Relaxed structures from a DFT study of the aqueous cleavage of the Si-N bond of SiF3-NHSiH3 (a cluster model of silicon nitride) by NH2O⁻; 3 further explicit waters

They can include metastable forms and fragments. Learned potentials proposed many of the starting structures.

The reactants' complex (3 F, 12 H, 2 N, 4 O and 2 Si atoms, charge -1, singlet), relaxed in B3LYP-D4 in a continuum of water:
23
pbc="F F F"
F -0.1 2.88 1.145
Si -0.916 1.53 1.485
F -2.249 2.105 2.192
F -0.081 0.942 2.734
N -1.122 0.5 0.249
Si -2.485 -0.023 -0.618
O 0.259 -1.856 0.618
N 1.534 -1.593 1.212
O 0.75 -1.746 -2.205
O 2.655 0.876 0.442
O 0.795 1.035 -1.701
H -0.188 -0.96 0.525
H -2.554 -1.512 -0.674
H -2.46 0.44 -2.037
H -3.783 0.442 -0.045
H 2.157 -2.302 0.814
H 1.444 -1.832 2.205
H 0.802 -0.767 -2.211
H 0.567 -1.943 -1.263
H 2.13 1.074 -0.359
H 2.258 0.025 0.767
H 0.074 0.91 -1.019
H 0.51 1.778 -2.254

The products' complex (3 F, 12 H, 2 N, 4 O and 2 Si atoms, charge -1, singlet), relaxed in B3LYP-D4 in a continuum of water:
23
pbc="F F F"
F 2.375 -0.548 -2.321
Si 1.644 0.484 -1.193
F 2.998 1.428 -1.247
F 0.963 1.625 -0.121
N -0.312 -0.428 1.948
Si -0.457 1.133 2.705
O 0.41 0.715 -2.325
N -0.859 1.269 -1.945
O -0.01 -2.797 -1.013
O 1.552 -0.741 -0.075
O -2.1 -0.872 -0.621
H -1.447 -1.588 -0.773
H -1.2 1.075 3.995
H 0.887 1.687 3.003
H -1.19 2.032 1.786
H -1.272 1.552 -2.838
H -0.667 2.133 -1.429
H 0.646 -2.14 -0.674
H 0.001 -3.518 -0.367
H -0.167 -1.223 2.573
H 0.977 -0.542 0.719
H -1.064 -0.659 1.29
H -1.709 -0.078 -1.077

An intermediate (3 F, 12 H, 2 N, 4 O and 2 Si atoms, charge -1, singlet), relaxed in B3LYP-D4 in a continuum of water:
23
pbc="F F F"
F 2.002 -2.27 0.386
Si 0.458 -1.728 0.239
F -0.382 -1.864 1.638
F -0.059 -3.247 -0.272
N -0.149 -0.958 -1.156
Si -0.983 -1.689 -2.49
O 0.251 1.025 1.004
N 1.164 -0.044 0.929
O -2.394 0.693 0.927
O 0.714 2.735 -0.971
O 0.804 2.463 3.154
H -0.086 0.059 -1.189
H -0.152 -2.696 -3.196
H -1.306 -0.595 -3.442
H -2.252 -2.347 -2.089
H 1.967 0.254 0.356
H 1.557 -0.205 1.866
H -2.594 0.146 0.154
H -1.396 0.743 0.943
H 0.286 2.349 -1.749
H 0.528 2.086 -0.231
H 1.421 3.151 2.867
H 0.6 1.939 2.322

An intermediate (3 F, 12 H, 2 N, 4 O and 2 Si atoms, charge -1, singlet), relaxed in B3LYP-D4 in a continuum of water:
23
pbc="F F F"
F -2.13 -1.517 0.7
Si -1.546 0.076 0.712
F -2.904 0.563 1.51
F -0.956 1.681 0.795
N -1.48 0.137 -1.021
Si -1.243 1.561 -1.987
O -0.296 -0.495 1.713
N 0.823 0.317 2.092
O 2.541 0.594 -0.033
O 1.171 -1.213 -1.596
O 0.925 -2.837 0.721
H 0.432 -2.126 1.183
H -1.444 1.156 -3.403
H 0.131 2.103 -1.853
H -2.201 2.657 -1.687
H 0.446 1.206 2.436
H 1.199 -0.168 2.912
H 1.951 0.506 0.777
H 3.412 0.284 0.255
H -1.935 -0.641 -1.498
H 1.744 -0.572 -1.109
H 1.088 -2.428 -0.156
H 0.273 -0.845 -1.463

An intermediate (3 F, 12 H, 2 N, 4 O and 2 Si atoms, charge -1, singlet), relaxed in B3LYP-D4 in a continuum of water:
23
pbc="F F F"
F 1.491 -0.342 1.205
Si 0.108 0.659 1.255
F 0.371 0.947 2.908
F 1.068 2.017 0.809
N -0.869 -1.003 1.798
Si -1.401 -2.072 0.457
O -0.132 0.161 -0.459
N -0.976 0.977 -1.267
O -1.365 1.543 1.298
O 2.723 1.946 -1.391
O 1.879 -0.695 -1.96
H -1.678 -0.703 2.352
H -0.228 -2.59 -0.268
H -2.375 -1.365 -0.394
H -2.099 -3.218 1.098
H -1.649 1.668 0.37
H -1.523 0.324 -1.837
H -0.358 1.473 -1.917
H 1.114 -0.446 -1.367
H 2.153 2.024 -0.598
H 2.533 1.037 -1.709
H 1.488 -0.816 -2.837
H -0.275 -1.525 2.453

An intermediate (3 F, 12 H, 2 N, 4 O and 2 Si atoms, charge -1, singlet), relaxed in B3LYP-D4 in a continuum of water:
23
pbc="F F F"
F 1.045 -1.225 2.756
Si 0.887 -0.654 1.163
F 1.255 0.922 1.723
F 2.52 -0.941 0.805
N 0.184 -2.2 0.625
Si -0.158 -2.642 -0.99
O 0.492 -0.012 -0.432
N 1.271 1.029 -1.004
O -0.844 2.429 -1.865
O -1.924 2.169 0.623
O -1.018 -0.084 1.739
H -1.542 2.323 -0.282
H 0.976 -2.482 -1.944
H -1.326 -1.948 -1.605
H -0.501 -4.097 -0.991
H 2.041 0.584 -1.514
H 0.036 1.966 -1.665
H -0.607 3.336 -2.111
H 1.704 1.545 -0.23
H 0.107 -2.935 1.324
H -1.333 0.761 1.303
H -1.654 2.938 1.148
H -1.614 -0.783 1.426

An intermediate (3 F, 12 H, 2 N, 4 O and 2 Si atoms, charge -1, singlet), relaxed in B3LYP-D4 in a continuum of water:
23
pbc="F F F"
F 1.308 -1.145 -2.577
Si 0.445 -0.049 -1.574
F 1.714 1.11 -1.825
F -0.381 0.546 -2.967
N -0.313 1.157 -0.414
Si -0.006 2.849 -0.454
O 1.44 -0.856 -0.222
N 1.365 -0.269 1.039
O 0.118 -2.215 2.67
O -0.836 -1.244 -1.297
O -1.984 -1.769 1.019
H -2.451 -0.967 1.298
H 1.311 3.194 0.146
H -1.048 3.532 0.368
H -0.046 3.487 -1.8
H 2.279 0.111 1.318
H 1.035 -0.972 1.74
H -0.693 -2.119 2.102
H 0.441 -3.113 2.498
H -1.274 0.925 -0.163
H -1.519 -1.173 -1.978
H 0.653 0.512 0.935
H -1.557 -1.531 0.139

An intermediate (3 F, 12 H, 2 N, 4 O and 2 Si atoms, charge -1, singlet), relaxed in B3LYP-D4 in a continuum of water:
23
pbc="F F F"
F 0.424 1.679 1.755
Si -0.854 0.671 1.548
F -1.211 -0.094 2.957
F -1.953 1.902 1.881
N -1.376 0.135 0.059
Si -2.897 0.313 -0.661
O 0.179 -1.802 0.493
N 0.649 -0.8 1.377
O 2.419 -2.321 -1.121
O 2.767 0.393 -0.534
O 0.458 1.028 -1.817
H -0.591 -1.236 0.062
H -2.998 -0.551 -1.875
H -3.201 1.701 -1.132
H -4.051 -0.069 0.211
H 1.522 -0.419 0.987
H 0.874 -1.256 2.266
H 2.734 -1.399 -1.009
H 1.577 -2.306 -0.619
H 1.978 0.725 -1.038
H 3.485 1.015 -0.722
H -0.219 0.718 -1.14
H 0.286 1.975 -1.925
